Relaxed structures: FrYPo2

One point defect at a time was put into FrYPo2: Po vacancy; H interstitial. The perfect cell has 32 atoms. In each cell the atoms and the lattice relaxed.

FrYPo2 (P63/mmc), relaxed in PBEsol:
{"group": "P6_3/mmc", "cell": {"a": 4.572, "c": 18.221}, "sites": [["Fr", "2c", "1/3", "2/3", 0.25], ["Po", "4f", "1/3", "2/3", 0.5957], ["Y", "2a", 0, 0, 0]]}

A neutral Po vacancy in FrYPo2 (P63/mmc), 32-atom cell, spin-polarized, relaxed in r2SCAN:
{"group": "P3m1", "cell": {"a": 9.266, "c": 18.503}, "sites": [["Fr", "1a", 0, 0, 0.2495], ["Fr", "1c", "2/3", "1/3", 0.7521], ["Fr", "3d", 0.0034, 0.5017, 0.2488], ["Fr", "3d", 0.1642, 0.3284, 0.7504], ["Po", "1a", 0, 0, 0.9047], ["Po", "1c", "2/3", "1/3", 0.0945], ["Po", "1c", "2/3", "1/3", 0.4024], ["Po", "3d", 0.0012, 0.5006, 0.9042], ["Po", "3d", 0.1646, 0.3292, 0.4086], ["Po", "3d", 0.1663, 0.3326, 0.0942], ["Po", "3d", 0.5008, 0.0015, 0.5964], ["Y", "1b", "1/3", "2/3", 0.5011], ["Y", "1b", "1/3", "2/3", 0.9997], ["Y", "3d", 0.334, 0.167, 0.9995], ["Y", "3d", 0.3435, 0.1717, 0.4982]]}

A neutral Po vacancy in FrYPo2 (P63/mmc), 32-atom cell, spin-polarized, relaxed in PBEsol:
{"group": "P3m1", "cell": {"a": 9.098, "c": 18.207}, "sites": [["Fr", "1a", 0, 0, 0.2493], ["Fr", "1c", "2/3", "1/3", 0.7522], ["Fr", "3d", 0.0025, 0.5012, 0.2486], ["Fr", "3d", 0.1649, 0.3298, 0.751], ["Po", "1a", 0, 0, 0.9031], ["Po", "1c", "2/3", "1/3", 0.0957], ["Po", "1c", "2/3", "1/3", 0.4005], ["Po", "3d", 0.0013, 0.5006, 0.903], ["Po", "3d", 0.1645, 0.3291, 0.4072], ["Po", "3d", 0.1662, 0.3325, 0.0956], ["Po", "3d", 0.5009, 0.0019, 0.5976], ["Y", "1b", "1/3", "2/3", 0.501], ["Y", "1b", "1/3", "2/3", 0.9999], ["Y", "3d", 0.3338, 0.1669, 0.9995], ["Y", "3d", 0.3448, 0.1724, 0.4983]]}

A neutral H interstitial in FrYPo2 (P63/mmc), 32-atom cell, spin-polarized, relaxed in r2SCAN:
{"group": "P3m1", "cell": {"a": 9.319, "c": 18.495}, "sites": [["Fr", "1b", "1/3", "2/3", 0.7467], ["Fr", "1c", "2/3", "1/3", 0.2425], ["Fr", "3d", 0.163, 0.326, 0.2512], ["Fr", "3d", 0.3331, 0.1666, 0.7493], ["H", "1a", 0, 0, 0.3761], ["Po", "1b", "1/3", "2/3", 0.0946], ["Po", "1b", "1/3", "2/3", 0.4044], ["Po", "1c", "2/3", "1/3", 0.5942], ["Po", "1c", "2/3", "1/3", 0.905], ["Po", "3d", 0.1643, 0.3286, 0.5919], ["Po", "3d", 0.1674, 0.3348, 0.9039], ["Po", "3d", 0.3312, 0.1656, 0.0922], ["Po", "3d", 0.3485, 0.1743, 0.4034], ["Y", "1a", 0, 0, 0.4915], ["Y", "1a", 0, 0, 0.9974], ["Y", "3d", 0.0009, 0.5005, 0.999], ["Y", "3d", 0.0027, 0.5014, 0.5006]]}

A neutral H interstitial in FrYPo2 (P63/mmc), 32-atom cell, spin-polarized, relaxed in PBEsol:
{"group": "P3m1", "cell": {"a": 9.142, "c": 18.207}, "sites": [["Fr", "1b", "1/3", "2/3", 0.7464], ["Fr", "1c", "2/3", "1/3", 0.2419], ["Fr", "3d", 0.1627, 0.3253, 0.2513], ["Fr", "3d", 0.3334, 0.1667, 0.7495], ["H", "1a", 0, 0, 0.3753], ["Po", "1b", "1/3", "2/3", 0.0963], ["Po", "1b", "1/3", "2/3", 0.4029], ["Po", "1c", "2/3", "1/3", 0.5953], ["Po", "1c", "2/3", "1/3", 0.9038], ["Po", "3d", 0.1639, 0.3279, 0.5935], ["Po", "3d", 0.1677, 0.3355, 0.9024], ["Po", "3d", 0.3306, 0.1653, 0.0935], ["Po", "3d", 0.3485, 0.1742, 0.4019], ["Y", "1a", 0, 0, 0.4921], ["Y", "1a", 0, 0, 0.9968], ["Y", "3d", 0.0011, 0.5005, 0.9992], ["Y", "3d", 0.0032, 0.5016, 0.5007]]}
